Relaxed surfaces of LiLuMo3O8 (P63mc)

Miller indices refer to the conventional cell with roughly a = 5.8 Å, c = 10.2 Å. A slab's termination, or an adsorbate's site, needn't be the most stable one. Unless it was free, the lattice is the bulk crystal's, which may come from another functional.

A (0001) slab (4 Li, 4 Lu, 12 Mo and 32 O atoms), relaxed in r2SCAN+U with the first 26 atoms held:
52
Lattice="5.7712 0 0 -2.8856 4.998 0 0 0 35.4895" pbc="T T F"
Li 0 3.332 12.853
O 0 0 13.433
O 2.886 0.101 13.733
O 1.53 2.449 13.733
O 4.241 2.449 13.733
Mo 1.271 0.734 14.861
Mo 4.5 0.734 14.861
Mo 2.886 3.531 14.861
O 2.886 1.666 15.914
O 0 1.635 16.049
O -1.47 4.181 16.049
O 1.47 4.181 16.049
Lu 0 3.332 17.403
Li 2.886 1.666 18.087
O 0 0 18.667
O -1.356 2.549 18.967
O 1.356 2.549 18.967
O 0 4.897 18.967
Mo 0 1.467 20.095
Mo -1.615 4.264 20.095
Mo 1.615 4.264 20.095
O 0 3.332 21.147
O 1.416 0.817 21.282
O 4.356 0.817 21.282
O 2.886 3.364 21.282
Lu 2.886 1.666 22.636
Li 2.86 1.683 7.948
O -2.805 4.938 8.204
O -1.388 2.51 8.723
O 1.377 2.533 8.658
O 0.015 4.943 8.724
Mo 0.008 1.48 9.636
Mo -1.536 4.221 9.587
Mo 1.604 4.244 9.633
O 0.008 3.324 10.714
O 1.4 0.792 10.831
O 2.897 3.387 10.826
O 4.397 0.788 10.869
Lu 2.887 1.665 12.141
Li 0 3.331 23.243
O 2.885 4.997 23.887
O 2.885 0.074 24.201
O 1.506 2.461 24.201
O 4.264 2.461 24.201
Mo 1.274 0.735 25.304
Mo 4.497 0.734 25.305
Mo 2.885 3.526 25.304
O 2.885 1.665 26.295
O 0 1.583 26.634
O -1.513 4.204 26.632
O 1.513 4.205 26.633
Lu 0 3.331 27.602

A (0001) slab (4 Li, 4 Lu, 12 Mo and 32 O atoms), relaxed in r2SCAN+U with the first 26 atoms held:
52
Lattice="5.7712 0 0 -2.8856 4.998 0 0 0 35.4895" pbc="T T F"
Li 0 3.332 12.853
O 0 0 13.433
O 2.886 0.101 13.733
O 1.53 2.449 13.733
O 4.241 2.449 13.733
Mo 1.271 0.734 14.861
Mo 4.5 0.734 14.861
Mo 2.886 3.531 14.861
O 2.886 1.666 15.914
O 0 1.635 16.049
O -1.47 4.181 16.049
O 1.47 4.181 16.049
Lu 0 3.332 17.403
Li 2.886 1.666 18.087
O 0 0 18.667
O -1.356 2.549 18.967
O 1.356 2.549 18.967
O 0 4.897 18.967
Mo 0 1.467 20.095
Mo -1.615 4.264 20.095
Mo 1.615 4.264 20.095
O 0 3.332 21.147
O 1.416 0.817 21.282
O 4.356 0.817 21.282
O 2.886 3.364 21.282
Lu 2.886 1.666 22.636
Li 2.883 1.7 7.925
O 2.886 4.759 8.268
O 0.001 4.903 8.599
O -1.353 2.431 8.702
O 1.353 2.431 8.701
Mo -1.483 4.165 9.621
Mo 1.482 4.167 9.619
Mo 0.001 1.355 9.664
O 0 3.224 10.763
O 2.886 3.342 10.752
O 1.418 0.71 10.873
O 4.355 0.711 10.873
Lu 2.886 1.674 12.146
Li -0.001 3.332 23.253
O 0 0 23.883
O 2.886 0.075 24.195
O 1.508 2.462 24.194
O 4.264 2.461 24.195
Mo 1.274 0.735 25.301
Mo 4.498 0.735 25.301
Mo 2.886 3.528 25.301
O 2.886 1.666 26.288
O 0 1.585 26.629
O -1.512 4.205 26.628
O 1.513 4.205 26.629
Lu 0 3.332 27.602

A (10-10) slab (6 Li, 6 Lu, 18 Mo and 48 O atoms), relaxed in r2SCAN+U:
78
Lattice="5.7712 0 0 0 10.4668 0 0 0 30.2341" pbc="T T F"
O 0 6.183 7.454
O 2.886 6.237 7.772
O 1.47 3.033 8.251
O 4.301 3.033 8.251
Mo 1.202 7.21 8.573
Mo 4.569 7.21 8.573
Lu 2.886 4.408 8.972
O 0 8.751 9.035
Mo 0 2.465 9.082
O 2.886 8.368 9.255
Li 2.886 0.12 9.467
O 1.528 6.099 10.082
O 4.244 6.099 10.082
O 1.385 1.024 10.221
O 4.386 1.024 10.221
O 2.886 3.332 10.942
Lu 0 9.972 10.888
O 0 3.198 11.003
Li 0 5.209 11.037
Mo 2.886 7.317 11.162
O 1.447 8.491 11.741
O 4.324 8.491 11.741
Mo 1.622 2.126 11.874
Mo 4.149 2.126 11.874
O 0 1 12.53
O 2.886 0.715 12.632
O 2.886 5.926 12.652
O 0 6.224 12.719
O 1.466 3.337 13.437
O 4.306 3.337 13.437
Mo 1.611 7.361 13.351
Mo 4.161 7.361 13.351
Mo 2.886 2.165 14.083
O 2.886 8.579 14.209
Li 0 0.149 14.271
Lu 0 4.671 14.306
O 0 8.427 14.255
O 1.359 6.259 15.052
O 4.412 6.259 15.052
O 1.527 1.026 15.182
O 4.245 1.026 15.182
Lu 2.886 9.904 15.928
O 2.886 3.194 15.979
O 0 3.346 16.025
Li 2.886 5.383 15.963
Mo 0 7.398 16.152
O 1.42 8.57 16.797
O 4.351 8.57 16.797
Mo 1.275 2.128 16.883
Mo 4.496 2.128 16.883
O 2.886 0.991 17.515
O 0 0.693 17.582
O 0 5.948 17.602
O 2.886 6.233 17.704
Mo 1.263 7.359 18.36
Mo 4.508 7.359 18.36
O 1.439 3.258 18.493
O 4.333 3.258 18.493
Mo 0 2.084 19.072
O 2.886 8.431 19.232
Li 2.886 10.442 19.197
Lu 2.886 4.739 19.346
O 0 8.565 19.292
O 1.5 6.257 20.013
O 4.271 6.257 20.013
O 1.358 0.865 20.152
O 4.413 0.865 20.152
Li 0 5.353 20.767
O 0 3.135 20.979
O 2.886 3.518 21.199
Mo 2.886 7.698 21.152
Lu 0 9.641 21.262
Mo 1.684 1.976 21.661
Mo 4.088 1.976 21.661
O 1.416 8.267 21.983
O 4.356 8.267 21.983
O 0 1.003 22.462
O 2.886 0.949 22.78

A (10-11) slab (6 Li, 6 Lu, 18 Mo and 48 O atoms), relaxed in r2SCAN+U with the first 28 atoms held:
78
Lattice="5.7712 0 0 2.8856 11.5989 0 0 0 28.4779" pbc="T T F"
Li 5.771 6.668 11.838
Mo 5.771 2.954 12.13
O 4.301 9.918 12.449
O 7.241 9.918 12.449
Mo 2.886 8.566 12.523
O 5.771 1.033 12.839
Lu 2.886 5.333 13.046
O 4.241 7.081 13.014
O 7.301 7.081 13.014
O 2.886 1.26 13.059
O 1.416 3.746 13.229
O 4.356 3.746 13.229
Lu 5.771 10.773 13.798
Mo 1.271 2.005 14.116
Mo 4.5 2.005 14.116
O 2.886 8.712 14.66
O 5.771 8.82 14.746
Mo 4.5 7.36 15.047
Mo 7.042 7.36 15.047
O 5.771 5.756 15.094
O 2.886 6.07 15.132
O 1.53 0.248 15.178
O 4.241 0.248 15.178
O 2.886 2.554 15.411
O 5.771 2.689 15.441
Li 2.886 10.673 15.596
Li 2.886 4.514 16.348
Mo 2.886 0.8 16.64
Mo 2.886 4.977 7.72
O 1.443 0.375 7.78
O 4.328 0.375 7.78
O 2.886 3.138 8.318
Mo 5.771 11.052 8.26
O 4.362 5.911 8.446
O 7.18 5.911 8.446
O 5.771 3.463 8.565
O 4.462 9.301 8.612
O 7.081 9.301 8.612
Lu 5.771 7.601 8.687
Lu 5.771 1.297 9.042
Mo 1.586 4.14 9.635
Mo 4.185 4.14 9.635
O 5.771 10.937 10.247
O 2.886 11.052 10.266
O 2.886 7.947 10.543
Mo 4.133 9.551 10.521
Mo 7.41 9.551 10.521
O 1.346 2.42 10.627
O 4.425 2.42 10.627
O 5.771 8.2 10.678
O 5.771 4.747 10.9
O 2.886 4.94 10.897
Li 2.886 1.255 11.096
Mo 5.771 6.422 17.019
O 4.33 7.709 16.971
O 7.212 7.709 16.971
O 5.771 10.529 17.332
O 1.362 4.861 17.519
O 4.409 4.861 17.519
Lu 5.771 3.007 17.601
O 2.886 10.725 17.581
O 1.494 1.565 17.709
O 4.278 1.565 17.709
Lu 2.886 8.733 18.383
Mo 4.512 11.378 18.78
Mo 7.031 11.378 18.78
O 5.771 6.501 19.223
Mo 1.691 5.191 19.375
Mo 4.08 5.191 19.375
O 4.387 9.656 19.525
O 7.155 9.656 19.525
O 2.886 6.776 19.558
O 5.771 3.884 19.686
O 5.771 0.507 19.807
Li 5.771 8.468 19.806
O 2.886 0.546 20.033
O 2.886 3.812 20.026
Li 5.771 2.135 20.581

A (10-12) slab (8 Li, 8 Lu, 24 Mo and 64 O atoms), relaxed in r2SCAN+U with the first 38 atoms held:
104
Lattice="5.7712 0 0 0 14.4733 0 0 0 29.7686" pbc="T T F"
Mo 1.615 6.152 12.387
Mo 4.156 6.152 12.387
O 0 7.557 12.439
O 2.886 7.633 12.556
Li 0 3.043 12.735
O 1.416 14.305 13.147
O 4.356 14.305 13.147
Mo 1.271 12.375 13.448
Mo 4.5 12.375 13.448
Lu 2.886 1.397 13.468
Li 0 9.129 13.94
O 1.53 10.375 13.909
O 4.241 10.375 13.909
O 1.53 3.069 13.982
O 4.241 3.069 13.982
Mo 2.886 4.632 13.978
O 1.47 5.94 14.329
O 4.301 5.94 14.329
O 2.886 12.492 14.849
O 0 12.612 14.92
O 0 1.161 15.545
O 2.886 8.397 15.545
Mo 2.886 10.443 15.471
O 2.886 1.447 15.68
O 0 8.545 15.825
Lu 0 6.333 15.877
Mo 1.271 2.7 16.001
Mo 4.5 2.7 16.001
O 2.886 4.105 16.054
O 0 4.181 16.17
Li 2.886 14.064 16.35
O 1.47 10.853 16.761
O 4.301 10.853 16.761
Mo 1.615 8.923 17.062
Mo 4.156 8.923 17.062
Lu 0 12.419 17.082
O 1.356 6.923 17.523
O 4.416 6.923 17.523
O 2.886 4.821 7.856
O 2.886 1.027 8.201
O 0 8.154 8.309
O 2.886 8.521 8.299
O 0 10.999 8.389
Mo 2.886 3.091 8.451
O 0 0.855 8.593
Lu 0 13.21 8.804
Li 2.886 6.53 8.899
Mo 1.367 9.619 8.901
Mo 4.405 9.619 8.901
O 2.886 10.988 8.982
O 1.366 3.306 9.583
O 4.405 3.306 9.583
Mo 1.609 1.327 9.819
Mo 4.162 1.327 9.819
Lu 0 4.94 9.848
O 1.366 13.706 10.24
O 4.406 13.706 10.24
O 1.37 6.579 10.322
O 4.401 6.579 10.322
Mo 0 8.098 10.356
Li 2.886 12.495 10.37
O 1.383 9.513 10.772
O 4.389 9.513 10.772
O 0 1.404 11.243
O 2.886 1.507 11.294
O 2.886 4.615 11.926
O 0 11.847 11.929
Mo 0 13.885 11.882
O 0 4.905 11.968
O 2.886 11.992 12.222
Lu 2.886 9.782 12.34
Mo 0 1.163 17.579
Li 2.886 5.681 17.611
O 1.346 14.099 17.565
O 4.425 14.099 17.565
O 1.425 2.474 17.924
O 4.347 2.474 17.924
O 0 9.046 18.442
O 2.886 9.139 18.539
O 0 4.941 19.043
Mo 0 6.998 19.126
O 2.886 12.134 19.087
O 0 12.442 19.231
O 2.886 5.05 19.42
Lu 2.886 2.824 19.559
Mo 1.61 13.698 19.643
Mo 4.161 13.698 19.643
O 0 0.623 19.675
O 2.886 0.697 19.871
Li 0 10.654 20.095
O 1.419 7.296 20.447
O 4.352 7.296 20.447
Mo 1.2 5.265 20.614
Mo 4.571 5.265 20.614
Lu 2.886 8.87 20.634
Li 0 2.146 20.997
O 1.407 3.432 20.955
O 4.364 3.432 20.955
Mo 2.886 11.901 21.015
O 1.599 10.521 21.098
O 4.172 10.521 21.098
O 1.48 13.261 21.447
O 4.291 13.261 21.447
O 0 5.533 22.07
